Relaxed surfaces of CaSc2O4 (Pnma)

Miller indices refer to the conventional cell with roughly a = 9.5 Å, b = 3.1 Å, c = 11.1 Å. A slab's termination, or an adsorbate's site, needn't be the most stable one. Unless it was free, the lattice is the bulk crystal's, which may come from another functional.

A (001) slab with OH added as an adsorbate (8 Ca, 1 H, 33 O and 16 Sc atoms, net moment 1 μB), relaxed in r2SCAN with the first 28 atoms held:
58
Lattice="6.2752 0 0 0 9.4398 0 0 0 25.3603" pbc="T T F"
O 0.784 4.817 6.466
O 3.922 4.817 6.466
O 2.353 1.958 7.026
O 5.491 1.958 7.026
Ca 0.784 6.897 7.185
Ca 3.922 6.897 7.185
Sc 0.784 0.777 7.424
Sc 3.922 0.777 7.424
Sc 2.353 4.004 7.397
Sc 5.491 4.004 7.397
O 2.353 8.654 7.469
O 5.491 8.654 7.469
O 2.353 5.967 8.587
O 5.491 5.967 8.587
O 0.784 3.565 9.014
O 3.922 3.565 9.014
O 0.784 0.633 9.406
O 3.922 0.633 9.406
Sc 2.353 8.663 9.871
Sc 5.491 8.663 9.871
Sc 0.784 5.399 9.953
Sc 3.922 5.399 9.953
Ca 2.353 2.364 10.266
Ca 5.491 2.364 10.266
O 0.784 7.461 10.598
O 3.922 7.461 10.598
O 2.353 4.918 11.2
O 5.491 4.918 11.2
O 2.352 0.178 11.685
O 5.492 0.178 11.685
O 0.783 2.705 12.287
O 3.924 2.693 12.29
Ca 2.337 7.023 12.577
Ca 5.507 7.027 12.569
Sc 3.921 0.676 12.893
Sc 0.784 0.681 12.952
Sc 2.339 3.949 13.014
Sc 5.503 3.952 13.018
O 3.925 5.415 13.382
O 0.782 5.332 13.493
O 3.925 8.247 13.87
O 0.78 8.263 13.89
O 2.333 1.14 14.348
O 5.514 1.14 14.359
O 2.446 3.867 15.141
O 5.389 3.864 15.162
Sc 3.921 5.427 15.355
Sc 2.412 8.613 15.381
Sc 5.418 8.603 15.389
Sc 0.793 5.376 15.619
Ca 3.915 2.115 15.682
Ca 0.786 2.342 15.79
O 2.358 6.629 15.812
O 5.491 6.616 15.849
O 0.774 0.108 16.398
O 3.915 9.412 16.406
O 0.904 4.063 17.303
H 0.486 4.299 18.132

A (001) slab with OH added as an adsorbate (8 Ca, 1 H, 33 O and 16 Sc atoms, net moment 1 μB), relaxed in r2SCAN with the first 28 atoms held:
58
Lattice="6.2752 0 0 0 9.4398 0 0 0 25.3603" pbc="T T F"
O 0.784 4.817 6.466
O 3.922 4.817 6.466
O 2.353 1.958 7.026
O 5.491 1.958 7.026
Ca 0.784 6.897 7.185
Ca 3.922 6.897 7.185
Sc 0.784 0.777 7.424
Sc 3.922 0.777 7.424
Sc 2.353 4.004 7.397
Sc 5.491 4.004 7.397
O 2.353 8.654 7.469
O 5.491 8.654 7.469
O 2.353 5.967 8.587
O 5.491 5.967 8.587
O 0.784 3.565 9.014
O 3.922 3.565 9.014
O 0.784 0.633 9.406
O 3.922 0.633 9.406
Sc 2.353 8.663 9.871
Sc 5.491 8.663 9.871
Sc 0.784 5.399 9.953
Sc 3.922 5.399 9.953
Ca 2.353 2.364 10.266
Ca 5.491 2.364 10.266
O 0.784 7.461 10.598
O 3.922 7.461 10.598
O 2.353 4.918 11.2
O 5.491 4.918 11.2
O 2.354 0.183 11.686
O 5.488 0.186 11.685
O 0.79 2.718 12.289
O 3.916 2.717 12.277
Ca 2.353 7.051 12.547
Ca 5.494 7.052 12.547
Sc 3.922 0.703 12.936
Sc 0.785 0.684 12.955
Sc 2.355 3.941 13.01
Sc 5.492 3.939 13.008
O 0.808 5.387 13.404
O 3.902 5.381 13.416
O 3.931 8.248 13.847
O 0.782 8.251 13.876
O 5.493 1.158 14.343
O 2.339 1.148 14.355
O 5.498 3.957 15.13
O 2.358 3.914 15.313
Sc 3.931 5.42 15.401
Sc 0.786 5.475 15.384
Sc 2.44 8.611 15.373
Sc 5.431 8.623 15.385
Ca 0.725 2.27 15.807
O 2.368 6.628 15.81
O 5.489 6.631 15.826
Ca 3.979 2.118 15.893
O 0.814 0.04 16.367
O 3.924 9.345 16.414
O 5.542 2.483 17.485
H 5.536 1.9 18.248

A (001) slab with OH added as an adsorbate (8 Ca, 1 H, 33 O and 16 Sc atoms, net moment 1 μB), relaxed in r2SCAN with the first 28 atoms held:
58
Lattice="6.2752 0 0 0 9.4398 0 0 0 25.3603" pbc="T T F"
O 0.784 4.817 6.466
O 3.922 4.817 6.466
O 2.353 1.958 7.026
O 5.491 1.958 7.026
Ca 0.784 6.897 7.185
Ca 3.922 6.897 7.185
Sc 0.784 0.777 7.424
Sc 3.922 0.777 7.424
Sc 2.353 4.004 7.397
Sc 5.491 4.004 7.397
O 2.353 8.654 7.469
O 5.491 8.654 7.469
O 2.353 5.967 8.587
O 5.491 5.967 8.587
O 0.784 3.565 9.014
O 3.922 3.565 9.014
O 0.784 0.633 9.406
O 3.922 0.633 9.406
Sc 2.353 8.663 9.871
Sc 5.491 8.663 9.871
Sc 0.784 5.399 9.953
Sc 3.922 5.399 9.953
Ca 2.353 2.364 10.266
Ca 5.491 2.364 10.266
O 0.784 7.461 10.598
O 3.922 7.461 10.598
O 2.353 4.918 11.2
O 5.491 4.918 11.2
O 5.491 0.214 11.645
O 2.353 0.21 11.651
O 0.786 2.727 12.256
O 3.921 2.727 12.256
Ca 2.353 7.04 12.62
Ca 5.491 7.048 12.603
Sc 0.778 0.682 12.877
Sc 3.929 0.682 12.877
Sc 2.353 3.928 13.021
Sc 5.491 3.944 12.972
O 0.757 5.318 13.501
O 3.95 5.319 13.5
O 0.769 8.289 13.824
O 3.937 8.289 13.824
O 2.354 1.199 14.275
O 5.491 1.24 14.273
O 2.353 3.834 15.214
Sc 5.491 8.68 15.44
Sc 2.354 8.821 15.387
O 5.491 3.897 15.501
Sc 0.777 5.393 15.526
Sc 3.931 5.394 15.524
O 2.354 6.735 15.465
Ca 0.776 2.147 15.679
Ca 3.931 2.147 15.678
O 5.491 6.63 15.844
O 0.781 0.059 16.394
O 3.927 0.06 16.393
O 2.354 5.473 17.237
H 2.353 6.251 17.809

A (001) slab (8 Ca, 32 O and 16 Sc atoms), relaxed in HSE06+D4 with the first 28 atoms held:
56
Lattice="6.2752 0 0 0 9.4398 0 0 0 25.3603" pbc="T T F"
O 0.784 4.817 6.466
O 3.922 4.817 6.466
O 2.353 1.958 7.026
O 5.491 1.958 7.026
Ca 0.784 6.897 7.185
Ca 3.922 6.897 7.185
Sc 0.784 0.777 7.424
Sc 3.922 0.777 7.424
Sc 2.353 4.004 7.397
Sc 5.491 4.004 7.397
O 2.353 8.654 7.469
O 5.491 8.654 7.469
O 2.353 5.967 8.587
O 5.491 5.967 8.587
O 0.784 3.565 9.014
O 3.922 3.565 9.014
O 0.784 0.633 9.406
O 3.922 0.633 9.406
Sc 2.353 8.663 9.871
Sc 5.491 8.663 9.871
Sc 0.784 5.399 9.953
Sc 3.922 5.399 9.953
Ca 2.353 2.364 10.266
Ca 5.491 2.364 10.266
O 0.784 7.461 10.598
O 3.922 7.461 10.598
O 2.353 4.918 11.2
O 5.491 4.918 11.2
O 2.353 0.208 11.637
O 5.491 0.208 11.637
O 0.784 2.737 12.257
O 3.922 2.737 12.257
Ca 2.353 7.071 12.578
Ca 5.491 7.071 12.578
Sc 0.784 0.673 12.872
Sc 3.922 0.673 12.872
Sc 2.353 3.939 12.969
Sc 5.491 3.939 12.969
O 0.784 5.337 13.429
O 3.922 5.337 13.429
O 0.784 8.282 13.801
O 3.922 8.282 13.801
O 2.353 1.23 14.233
O 5.491 1.23 14.233
O 2.353 3.923 15.346
O 5.491 3.923 15.346
Sc 0.784 5.485 15.393
Sc 3.922 5.485 15.393
Sc 2.353 8.717 15.408
Sc 5.491 8.717 15.408
Ca 0.784 2.161 15.617
Ca 3.922 2.161 15.617
O 2.353 6.666 15.764
O 5.491 6.666 15.764
O 0.784 0.083 16.333
O 3.922 0.083 16.333

A (001) slab with OH added as an adsorbate (8 Ca, 1 H, 33 O and 16 Sc atoms, net moment 1 μB), relaxed in HSE06+D4 with the first 28 atoms held:
58
Lattice="6.2752 0 0 0 9.4398 0 0 0 25.3603" pbc="T T F"
O 0.784 4.817 6.466
O 3.922 4.817 6.466
O 2.353 1.958 7.026
O 5.491 1.958 7.026
Ca 0.784 6.897 7.185
Ca 3.922 6.897 7.185
Sc 0.784 0.777 7.424
Sc 3.922 0.777 7.424
Sc 2.353 4.004 7.397
Sc 5.491 4.004 7.397
O 2.353 8.654 7.469
O 5.491 8.654 7.469
O 2.353 5.967 8.587
O 5.491 5.967 8.587
O 0.784 3.565 9.014
O 3.922 3.565 9.014
O 0.784 0.633 9.406
O 3.922 0.633 9.406
Sc 2.353 8.663 9.871
Sc 5.491 8.663 9.871
Sc 0.784 5.399 9.953
Sc 3.922 5.399 9.953
Ca 2.353 2.364 10.266
Ca 5.491 2.364 10.266
O 0.784 7.461 10.598
O 3.922 7.461 10.598
O 2.353 4.918 11.2
O 5.491 4.918 11.2
O 2.351 0.187 11.663
O 5.492 0.187 11.662
O 0.783 2.702 12.283
O 3.923 2.69 12.278
Ca 2.337 7.009 12.562
Ca 5.508 7.012 12.554
Sc 0.783 0.674 12.92
Sc 3.922 0.675 12.856
Sc 2.341 3.945 12.989
Sc 5.502 3.948 12.993
O 3.926 5.403 13.354
O 0.782 5.322 13.464
O 3.925 8.245 13.828
O 0.781 8.265 13.858
O 2.33 1.119 14.315
O 5.514 1.118 14.321
O 2.45 3.858 15.098
O 5.386 3.855 15.12
Sc 3.923 5.416 15.314
Sc 2.425 8.607 15.321
Sc 5.413 8.599 15.326
Ca 3.917 2.098 15.621
Sc 0.794 5.38 15.562
Ca 0.786 2.35 15.73
O 2.361 6.622 15.744
O 5.491 6.61 15.778
O 3.92 9.399 16.345
O 0.78 0.101 16.375
O 0.899 4.065 17.242
H 0.492 4.293 18.075

A (001) slab with OH added as an adsorbate (8 Ca, 1 H, 33 O and 16 Sc atoms, net moment 1 μB), relaxed in HSE06+D4 with the first 28 atoms held:
58
Lattice="6.2752 0 0 0 9.4398 0 0 0 25.3603" pbc="T T F"
O 0.784 4.817 6.466
O 3.922 4.817 6.466
O 2.353 1.958 7.026
O 5.491 1.958 7.026
Ca 0.784 6.897 7.185
Ca 3.922 6.897 7.185
Sc 0.784 0.777 7.424
Sc 3.922 0.777 7.424
Sc 2.353 4.004 7.397
Sc 5.491 4.004 7.397
O 2.353 8.654 7.469
O 5.491 8.654 7.469
O 2.353 5.967 8.587
O 5.491 5.967 8.587
O 0.784 3.565 9.014
O 3.922 3.565 9.014
O 0.784 0.633 9.406
O 3.922 0.633 9.406
Sc 2.353 8.663 9.871
Sc 5.491 8.663 9.871
Sc 0.784 5.399 9.953
Sc 3.922 5.399 9.953
Ca 2.353 2.364 10.266
Ca 5.491 2.364 10.266
O 0.784 7.461 10.598
O 3.922 7.461 10.598
O 2.353 4.918 11.2
O 5.491 4.918 11.2
O 2.355 0.191 11.665
O 5.487 0.194 11.664
O 0.789 2.715 12.287
O 3.916 2.713 12.272
Ca 2.352 7.037 12.53
Ca 5.495 7.043 12.53
Sc 0.786 0.677 12.928
Sc 3.921 0.703 12.903
Sc 2.354 3.938 12.991
Sc 5.49 3.939 12.982
O 0.808 5.38 13.373
O 3.9 5.369 13.389
O 3.932 8.244 13.807
O 0.781 8.25 13.841
O 2.335 1.124 14.324
O 5.497 1.132 14.315
O 5.499 3.954 15.08
O 2.353 3.904 15.258
Sc 0.783 5.469 15.336
Sc 2.447 8.597 15.311
Sc 5.421 8.608 15.324
Sc 3.931 5.405 15.359
O 2.366 6.613 15.746
Ca 3.973 2.09 15.848
Ca 0.712 2.277 15.759
O 5.486 6.62 15.762
O 0.816 0.026 16.347
O 3.922 9.323 16.35
O 5.522 2.527 17.421
H 5.527 1.982 18.207

A (112) slab (16 Ca, 64 O and 32 Sc atoms), relaxed in r2SCAN:
112
Lattice="9.9475 0 0 1.9793 12.5919 0 0 0 25.4153" pbc="T T F"
O 11.101 7.493 7.671
O 1.483 4.57 7.932
O 4.081 5.892 7.913
Ca 9.5 5.947 7.988
O 6.772 1.038 8.053
O 6.002 8.435 8.073
O 8.123 10.912 8.124
Ca 3.771 3.659 8.345
O 8.609 3.865 8.456
O 2.286 1.829 8.604
Sc 0.52 2.951 8.599
Sc 5.795 6.527 8.69
Sc 11.376 9.098 8.722
Sc 7.156 12.573 8.724
Sc 2.357 6.201 8.791
Sc 7.732 9.111 8.839
Sc 6.975 2.734 9.001
O 9.618 1.045 9.097
Ca 10.001 12.002 9.069
Sc 1.517 0.056 9.182
O 2.445 10.829 9.224
O 5.984 4.522 9.441
O 5.322 11.675 9.377
O 7.8 6.922 9.465
Ca 4.58 9.368 9.503
O 4.946 1.932 9.717
O 9.756 9.281 9.809
O 2.468 8.019 10
O 10.44 5.997 10.181
O 3.111 4.642 10.421
O 5.098 7.038 10.535
O 0.6 3.176 10.589
Ca 8.395 4.85 10.61
O 6.865 9.465 10.601
O 7.914 12.123 10.601
Ca 2.947 2.223 10.948
O 7.585 2.446 10.96
Sc 9.477 1.526 11.144
O 1.359 0.371 11.198
Sc 10.496 7.771 11.201
Sc 5.013 4.963 11.254
Sc 6.044 11.292 11.302
Sc 5.82 1.383 11.526
Sc 6.927 7.566 11.458
Sc 1.422 4.796 11.602
O 10.59 12.197 11.634
Sc 2.436 11.08 11.707
Ca 8.995 10.412 11.812
O 4.313 10.165 11.863
Ca 3.544 7.773 12.146
O 6.814 5.542 12.233
O 11.345 9.425 12.217
O 3.997 0.516 12.286
O 5.042 3.171 12.254
O 8.798 7.889 12.367
O 1.466 6.591 12.65
O 9.471 4.593 12.765
O 2.139 3.295 13.048
O 6.94 10.668 13.129
O 9.54 1.759 13.198
O 4.124 5.642 13.182
O 5.895 8.012 13.162
Ca 7.393 3.411 13.269
Ca 1.942 0.772 13.603
O 6.624 1.019 13.552
Sc 8.501 0.104 13.708
Sc 9.515 6.388 13.813
O 2.327 11.579 13.782
Sc 5.117 9.801 13.89
Sc 4.01 3.617 13.957
Sc 6.873 12.484 14.113
Sc 10.389 3.412 14.214
Sc 5.924 6.221 14.162
O 9.578 10.813 14.217
Sc 11.407 9.657 14.271
O 3.352 8.738 14.455
Ca 7.99 8.961 14.468
O 4.072 1.719 14.814
Ca 2.542 6.334 14.805
O 10.337 8.008 14.826
O 5.002 11.653 14.814
O 5.839 4.146 14.88
O 7.826 6.542 14.994
O 10.444 5.187 15.234
O 8.469 3.164 15.416
O 1.181 1.903 15.607
O 5.991 9.252 15.698
Ca 6.358 1.816 15.912
O 3.137 4.262 15.95
O 4.953 6.661 15.975
O 7.594 12.101 16.039
O 8.492 0.355 16.191
Sc 9.42 11.127 16.233
O 11.267 10.139 16.319
Ca 2.916 11.773 16.346
Sc 3.962 8.449 16.415
Sc 3.205 2.073 16.576
Sc 8.58 4.982 16.624
Sc 9.508 2.086 16.693
Sc 5.142 4.657 16.726
Sc 5.76 11.202 16.691
Sc 10.417 8.233 16.816
O 8.651 9.355 16.811
O 2.328 7.319 16.96
Ca 7.166 7.525 17.07
O 2.814 0.272 17.291
O 4.935 2.749 17.342
Ca 1.437 5.237 17.427
O 4.165 10.146 17.362
O 6.856 5.291 17.502
O 9.454 6.614 17.483
O 9.783 3.69 17.744

A (210) slab (16 Ca, 64 O and 32 Sc atoms), relaxed in r2SCAN:
112
Lattice="11.0948 0 0 0 11.3352 0 0 0 25.4561" pbc="T T F"
O 6.048 3.584 7.633
O 10.594 9.251 7.633
O 1.438 0.205 8.146
O 3.14 2.536 8.066
Ca 6.746 5.646 8.111
O 4.109 5.872 8.146
O 2.407 8.203 8.066
Ca 9.896 11.314 8.111
O 10.249 2.181 8.401
O 6.393 7.849 8.401
Sc 1.243 2.175 8.498
Sc 4.304 7.843 8.498
Sc 6.787 2.142 8.701
Sc 9.855 7.81 8.701
Sc 4.327 3.933 8.751
Sc 1.22 9.601 8.751
O 7.58 0.243 9.003
O 9.062 5.911 9.003
O 0.785 4.264 9.068
O 4.762 9.932 9.068
Ca 3.55 0.535 9.154
Sc 9.857 4.016 9.165
Ca 1.997 6.203 9.154
Sc 6.785 9.683 9.165
O 8.039 3.177 9.75
O 8.603 8.845 9.75
O 5.352 2.444 10.054
O 0.195 8.111 10.054
O 5.959 5.368 10.234
O 10.684 11.036 10.234
O 1.807 1.899 10.541
O 3.74 7.566 10.541
O 3.189 4.493 10.557
O 2.358 10.16 10.557
Ca 9.416 1.51 10.874
Ca 7.227 7.178 10.874
Sc 1.262 3.858 11.079
Sc 4.285 9.526 11.079
O 10.253 3.793 11.184
O 6.39 9.46 11.184
Sc 6.749 3.773 11.262
Sc 9.893 9.44 11.262
Sc 1.155 0.147 11.548
Sc 4.393 5.814 11.548
O 4.706 0.217 11.682
O 0.842 5.885 11.682
Sc 6.792 0.11 11.838
Sc 9.85 5.778 11.838
Ca 3.844 2.435 11.894
Ca 1.704 8.103 11.894
O 7.96 5.08 12.241
O 8.682 10.748 12.241
O 7.455 2.027 12.331
O 9.188 7.695 12.331
O 5.257 4.236 12.689
O 0.29 9.903 12.689
O 10.805 1.432 12.767
O 5.838 7.1 12.767
O 1.907 3.64 13.125
O 3.64 9.308 13.125
O 2.413 0.587 13.215
O 3.135 6.255 13.215
Ca 9.391 3.232 13.562
Sc 1.245 5.557 13.618
Ca 7.251 8.9 13.562
Sc 4.303 11.225 13.618
O 10.253 5.45 13.774
O 6.389 11.118 13.774
Sc 6.702 5.521 13.908
Sc 9.94 11.189 13.908
Sc 1.201 1.895 14.194
Sc 4.346 7.563 14.194
O 4.705 1.875 14.272
O 0.842 7.542 14.272
Sc 6.809 1.809 14.377
Sc 9.833 7.477 14.377
Ca 3.868 4.158 14.582
Ca 1.679 9.825 14.582
O 8.736 1.175 14.9
O 7.354 3.769 14.915
O 7.906 6.842 14.9
O 9.288 9.436 14.915
O 0.411 0.299 15.222
O 5.136 5.967 15.222
O 10.9 3.224 15.402
O 5.743 8.891 15.402
O 2.492 2.491 15.706
O 3.056 8.158 15.706
Sc 4.309 1.652 16.291
Ca 9.098 5.133 16.302
Sc 1.238 7.32 16.291
Ca 7.545 10.8 16.302
O 6.333 1.403 16.388
O 10.31 7.071 16.388
O 2.033 5.425 16.453
O 3.515 11.092 16.453
Sc 9.875 1.734 16.705
Sc 6.767 7.402 16.705
Sc 1.24 3.525 16.755
Sc 4.307 9.193 16.755
Sc 6.791 3.492 16.958
Sc 9.852 9.16 16.958
O 4.702 3.486 17.055
O 0.846 9.154 17.055
Ca 1.199 0.021 17.345
O 6.986 5.463 17.31
Ca 4.349 5.689 17.345
O 9.656 11.131 17.31
O 8.688 3.132 17.39
O 7.955 8.799 17.39
O 0.501 2.084 17.823
O 5.047 7.752 17.823

A (312) slab (20 Ca, 80 O and 40 Sc atoms), relaxed in r2SCAN:
140
Lattice="12.7465 0 0 -4.6339 12.4994 0 0 0 25.632" pbc="T T F"
O 9.189 1.523 7.566
O 2.965 6.599 7.901
O 9.364 5.802 8.091
Ca 10.046 3.56 8.182
Ca -2.503 9.85 8.239
O 12.012 0.061 8.317
Sc 1.251 7.481 8.294
O -0.642 8.407 8.308
O -2.536 12.107 8.344
Sc 0.743 1.347 8.442
Sc 7.406 1.602 8.417
O -0.316 3.086 8.376
Sc 8.131 7.465 8.359
O 7.789 9.439 8.527
Ca 2.37 4.45 8.869
Sc 10.243 0.405 8.983
O 5.475 1.581 9.038
O 4.735 4.676 8.977
O 2.593 2.169 9.087
O 0.448 5.956 9.113
Sc 4.546 6.627 9.14
Sc 3.777 0.375 9.15
Sc -1.561 6.614 9.243
Ca 2.827 10.531 9.261
O 0.55 11.232 9.319
O 7.758 3.209 9.503
O 9.624 7.866 9.518
O 4.428 8.839 9.468
O 6.673 7.107 9.63
O 8.052 0.293 9.749
O 1.7 8.546 9.919
Sc 6.325 9.294 10.064
Ca 8.483 11.407 10.091
O 10.397 1.967 10.207
Sc 5.552 3.352 10.194
Sc -0.131 9.486 10.215
O 10.743 4.888 10.339
Sc -0.638 3.261 10.356
Ca 8.246 5.248 10.401
O 0.419 1.364 10.502
O -2.122 10.233 10.46
O 6.005 11.37 10.503
O 3.5 6.455 10.908
Sc 2.258 2.177 11.139
O 1.155 3.983 11.1
O -0.945 7.676 11.096
Ca 1.408 12.459 11.149
O 3.62 0.488 11.219
Sc 8.568 2.04 11.205
Ca 1.074 6.34 11.344
Sc 3.383 8.467 11.336
O 3.953 3.309 11.44
Sc -2.923 8.449 11.415
O 7.918 9.265 11.498
O 2.915 10.567 11.524
O 6.206 4.973 11.608
O 6.563 2.137 11.888
O 5.2 9.036 12.055
O 0.137 10.248 12.117
Ca 11.654 0.775 12.212
O 8.834 3.744 12.231
Sc 4.802 11.12 12.236
O 9.167 6.661 12.318
Sc -1.656 11.245 12.277
Sc 10.528 5.021 12.42
Sc 4.203 5.09 12.414
Ca 6.688 7.167 12.436
O -3.709 11.916 12.447
O -1.125 3.171 12.503
O 9.205 0.727 12.686
O 1.997 8.192 12.946
O -0.419 5.748 13.129
Ca 4.514 1.752 13.196
Sc 6.999 3.829 13.218
Sc 0.674 3.898 13.212
O -2.469 9.502 13.185
O 2.035 2.258 13.314
O 2.367 5.175 13.401
Ca -0.452 8.145 13.42
Sc 8.223 10.173 13.355
Sc 1.765 10.298 13.396
O 6.431 11.171 13.515
O 1.368 12.383 13.577
O 4.639 6.782 13.744
O 4.996 3.946 14.024
O 3.653 10.852 14.108
O -1.35 12.154 14.134
Sc 1.378 0.47 14.217
O 7.249 5.61 14.192
Sc 7.819 0.452 14.296
Ca 10.128 2.58 14.288
Sc 2.634 6.879 14.427
O 7.582 8.431 14.413
O 12.147 1.244 14.536
O 10.047 4.936 14.532
Sc 8.944 6.742 14.493
Ca 5.16 8.96 14.483
O 7.701 2.464 14.724
O -1.963 7.555 15.13
O 0.563 10.049 15.129
Ca 2.956 3.672 15.23
O -4.057 11.185 15.172
O 0.458 4.031 15.293
Sc -0.907 5.658 15.276
Sc 5.65 5.568 15.438
O 0.805 6.953 15.424
Sc 6.699 11.933 15.417
Ca -1.916 10.011 15.541
Sc 0.243 12.124 15.568
O 9.502 0.374 15.713
O 3.15 8.626 15.883
O 4.529 1.813 16.002
O 1.578 1.053 16.114
O 3.443 5.71 16.129
O 6.774 0.08 16.164
O 6.018 10.186 16.313
Sc 0.016 2.305 16.389
Ca 3.741 10.888 16.371
Sc 6.656 2.292 16.492
O 10.753 2.964 16.519
O 8.609 6.751 16.545
Sc 7.425 8.544 16.482
O 5.727 7.339 16.594
Sc 0.958 8.514 16.649
O 6.466 4.243 16.655
Ca 8.832 4.469 16.763
O -1.221 11.98 17.105
Sc 3.795 7.317 17.215
Sc -2.287 7.572 17.19
O 11.844 0.512 17.324
Sc 9.951 1.438 17.338
Sc 3.071 1.454 17.273
O -1.229 5.834 17.256
O -0.811 8.858 17.315
O 9.104 9.312 17.288
Ca 1.156 5.359 17.45
Ca -3.676 11.569 17.393
O 1.837 3.117 17.541
O 8.237 2.32 17.731
O 2.012 7.396 18.066

A (311) slab (20 Ca, 80 O and 40 Sc atoms), relaxed in r2SCAN:
140
Lattice="11.5299 0 0 -2.5614 13.0823 0 0 0 26.3476" pbc="T T F"
O 1.13 9.954 7.554
Sc 7.182 2.578 8.019
Sc -0.337 11.036 8.214
O 2.785 7.821 8.403
O 8.106 0.932 8.474
Ca 10.431 0.864 8.55
Sc 2.944 9.757 8.485
O -2.069 12.251 8.481
Ca 4.216 0.822 8.645
O 10.589 3.186 8.57
O 5.418 6.016 8.723
O 3.041 12.058 8.728
Sc 9.702 5.204 8.803
O 8.786 6.972 8.794
O 5.042 10.107 8.841
O 5.529 2.673 8.905
O 7.957 4.024 8.942
O 2.792 4.511 8.895
Ca 0.545 7.957 8.89
O 2.125 1.82 9.101
Sc 1.044 3.701 9.088
O 0.116 5.688 9.062
Ca 6.247 7.964 9.115
Sc 5.026 12.086 9.167
O -1.202 9.715 9.301
Sc 3.515 6.255 9.455
O 0.454 12.137 9.668
Sc 8.615 10.794 9.787
Sc 6.252 4.786 10
O 6.981 12.016 9.973
Sc 1.447 0.289 10.21
O 2.04 9.801 10.382
Ca 3.571 3.064 10.556
O 11.131 1.307 10.696
Ca 9.381 2.933 10.736
Sc 8.863 7.352 10.738
Sc 2.294 11.823 10.716
O 9.667 5.27 10.843
O 4.573 8.002 10.83
O 7.748 9.192 10.809
O 4.715 0.896 10.919
O 2.015 6.683 10.992
O 7.053 6.306 11.077
O 4.316 12.219 11.111
O 1.165 3.897 11.174
O 4.513 5.099 11.196
Sc 0.163 5.82 11.174
O -0.666 7.742 11.226
O -2.091 11.738 11.33
Ca 5.476 10.031 11.389
Ca -0.173 10.073 11.38
Sc 6.676 1.279 11.459
O 6.915 3.309 11.586
Sc 2.732 8.385 11.827
Sc 7.602 12.842 11.811
O 2.073 1.03 11.997
O 8.627 1.079 12.123
Sc 5.413 6.77 12.245
Sc 0.537 2.317 12.397
O 1.169 11.814 12.53
Ca 2.676 5.153 12.722
Ca 8.402 5.064 12.829
Sc 3.913 0.779 12.886
O 10.258 3.415 12.884
O 3.862 2.998 13.034
O 8.791 7.429 12.992
Sc 8.004 9.405 12.993
O 3.664 10.064 12.957
O 6.916 11.268 13.01
O 1.111 8.831 13.099
O 6.15 8.432 13.249
O 5.961 1.182 13.314
O 0.345 5.995 13.338
O 3.597 7.199 13.39
Sc -0.743 7.858 13.354
O -1.53 9.834 13.356
O 11.095 0.766 13.464
Sc 5.91 3.402 13.461
Ca -1.141 12.199 13.519
Ca 4.585 12.11 13.626
O 6.092 5.449 13.818
Sc 9.285 1.864 13.951
Sc 1.848 10.493 14.103
O 1.195 3.102 14.225
O 7.749 3.151 14.351
Sc -0.341 4.421 14.537
Sc 4.529 8.878 14.521
O 2.907 0.872 14.761
Sc 3.146 2.902 14.889
O 9.352 5.525 15.018
Ca 1.785 7.231 14.958
Ca 7.434 7.19 14.968
O 7.927 9.521 15.122
O 8.658 0.283 15.173
O 2.945 5.044 15.236
Sc 7.098 11.443 15.174
O 2.747 12.164 15.152
O 0.208 10.957 15.271
O 5.107 3.285 15.429
O 5.246 10.58 15.355
O -0.487 8.071 15.539
O 2.688 9.261 15.518
O 9.124 11.993 15.504
Ca 0.441 1.248 15.611
Sc 4.966 5.44 15.631
Sc -1.602 9.911 15.61
O 10.222 2.874 15.651
Ca 6.251 1.117 15.792
O 5.221 7.462 15.966
Sc 8.375 3.892 16.138
Sc 1.009 12.477 16.347
O 0.28 5.247 16.375
Sc 10.175 6.469 16.561
O 6.807 5.126 16.679
Sc 3.746 11.008 16.893
O 8.462 7.548 17.046
O 7.697 2.36 17.246
Sc 2.234 5.177 17.18
Ca 1.014 9.299 17.233
Sc 8.779 0.48 17.26
O 7.145 11.575 17.286
O 1.866 0.156 17.405
O 4.293 1.508 17.443
O 2.219 7.156 17.507
Ca 6.716 9.306 17.458
Sc 9.089 12.058 17.545
O 4.469 12.752 17.453
O 4.219 5.205 17.619
O -1.525 10.291 17.554
O 1.843 11.247 17.625
Ca 5.606 3.359 17.703
O 10.763 0.995 17.777
Ca -0.609 3.317 17.798
O 1.716 3.249 17.873
O 9.33 5.012 17.867
Sc 4.317 7.506 17.863
O 4.476 9.442 17.944
Sc 7.598 6.227 18.134
Sc 2.64 1.602 18.328
O 6.131 7.309 18.793
